Relaxed surfaces of Pb6SiO8 (P31c)

Miller indices refer to the conventional cell with roughly a = 7.6 Å, c = 12.2 Å. A slab's termination, or an adsorbate's site, needn't be the most stable one. Unless it was free, the lattice is the bulk crystal's, which may come from another functional.

A (10-10) slab (32 O, 24 Pb and 4 Si atoms), relaxed in r2SCAN with the first 20 atoms held:
60
Lattice="7.5814 0 0 0 12.2289 0 0 0 27.3943" pbc="T T F"
Pb 4.205 2.983 11.437
Si 0 3.023 11.509
O 0 4.672 11.509
O 0 9.486 11.509
O 5.827 6.944 12.216
Pb 5.541 9.098 12.208
O 1.49 6.944 12.675
Pb 1.626 9.098 12.926
O 7.384 2.475 13.048
Pb 7.263 6.112 13.619
Pb 7.263 12.226 13.776
O 7.384 8.59 14.346
Pb 1.626 2.983 14.468
O 1.49 0.83 14.72
O 5.827 0.83 15.179
Pb 5.541 2.983 15.186
O 0 3.372 15.886
Si 0 9.138 15.886
O 0 10.787 15.886
Pb 4.205 9.098 15.957
Pb 3.503 11.743 7.291
O 3.612 9.691 8.01
Pb 5.675 2.633 8.229
O 5.252 0.502 8.342
Pb 1.778 2.523 8.691
O 2.169 0.38 8.866
O 3.811 3.108 9.23
Pb 0.379 9.052 9.337
O 0.185 6.906 9.619
Si 3.8 9.271 9.554
O 5.179 8.451 9.907
Pb 5.808 6.139 10.175
O 2.492 8.479 10.158
O 3.953 10.656 10.437
Pb 5.804 12.067 10.386
O 6.373 2.495 10.505
Pb 1.921 6.082 10.693
O 1.437 2.469 10.916
Pb 2.243 12.091 11.039
O 4.15 0.87 11.47
O 4.15 6.984 15.924
Pb 2.243 5.976 16.355
O 1.437 8.584 16.478
Pb 1.921 12.197 16.701
O 6.373 8.609 16.89
O 3.953 4.542 16.957
Pb 5.804 5.952 17.008
Pb 5.808 0.024 17.219
O 2.492 2.365 17.236
O 5.179 2.337 17.487
O 0.185 0.791 17.775
Si 3.8 3.156 17.84
Pb 0.379 2.937 18.058
O 3.811 9.223 18.164
O 2.169 6.495 18.528
Pb 1.778 8.638 18.703
O 5.252 6.616 19.052
Pb 5.675 8.747 19.165
O 3.612 3.577 19.385
Pb 3.503 5.628 20.104

A (11-20) slab (48 O, 36 Pb and 6 Si atoms), relaxed in r2SCAN with the first 36 atoms held:
90
Lattice="12.2289 0 0 0 13.1313 0 0 0 26.0288" pbc="T T F"
Pb 2.983 1.489 11.001
Pb 9.098 11.642 11.001
Pb 6.112 3.598 11.237
Pb 12.226 9.533 11.237
O 0.83 1.481 11.287
O 6.944 11.65 11.287
Pb 12.226 3.52 11.373
Pb 6.112 9.612 11.373
O 8.59 3.129 11.807
O 2.475 10.002 11.807
Pb 12.226 0.079 12.723
Pb 6.112 13.053 12.723
O 8.59 0.649 12.844
O 2.475 12.483 12.844
O 3.372 2.189 13.041
Si 9.138 2.189 13.041
O 10.787 2.189 13.041
Si 3.023 10.943 13.041
O 4.672 10.943 13.041
O 9.486 10.943 13.041
O 0.83 4.062 13.306
O 6.944 9.069 13.306
Pb 2.983 4.306 13.456
Pb 9.098 8.826 13.456
O 0.83 1.022 14.531
O 8.59 2.787 14.474
O 2.475 10.344 14.474
O 6.944 12.109 14.531
Pb 2.983 0.771 14.667
Pb 9.098 12.36 14.667
Pb 9.098 5.076 14.791
Pb 2.983 8.055 14.791
Pb 12.226 2.968 15.028
Pb 6.112 10.164 15.028
O 6.944 5.084 15.077
O 0.83 8.047 15.077
Pb 5.752 3.266 7.429
Pb 8.848 5.614 7.407
Pb 2.734 7.518 7.407
Pb 11.867 9.865 7.429
O 6.7 5.276 7.696
O 0.585 7.855 7.696
O 3.729 3.649 8.186
O 9.844 9.483 8.186
O 2.496 5.951 9.032
O 8.611 7.181 9.032
O 9.402 4.345 9.126
O 3.287 8.786 9.126
O 6.753 2.655 9.34
Pb 0.003 6.466 9.332
Pb 6.118 6.665 9.332
O 0.638 10.476 9.34
Si 3.278 4.547 9.446
Si 9.393 8.584 9.446
Pb 8.889 2.281 9.619
Pb 2.775 10.85 9.619
O 4.624 5.068 10.217
O 10.738 8.063 10.217
O 2.367 3.734 10.543
O 8.482 9.398 10.543
O 7.124 5.546 10.95
Pb 9.254 5.583 11.01
Pb 3.139 7.548 11.01
O 1.009 7.585 10.95
Pb 5.914 3.166 15.016
Pb 12.028 9.965 15.016
O 2.32 3.398 15.622
O 8.434 9.733 15.622
O 4.468 4.792 15.814
O 10.583 8.339 15.814
Pb 12.046 6.545 16.299
Pb 5.932 6.586 16.299
Si 3.101 4.423 16.643
Si 9.215 8.708 16.643
O 2.252 5.835 16.765
O 8.366 7.296 16.765
Pb 8.76 2.278 16.866
O 9.262 4.395 16.915
O 3.147 8.736 16.915
Pb 2.646 10.854 16.866
O 6.618 2.625 17.05
O 0.503 10.506 17.05
O 3.522 3.838 18.082
O 9.636 9.294 18.082
O 6.453 5.537 18.189
O 0.339 7.595 18.189
Pb 8.616 5.885 18.469
Pb 2.502 7.246 18.469
Pb 5.578 3.59 18.818
Pb 11.692 9.541 18.818
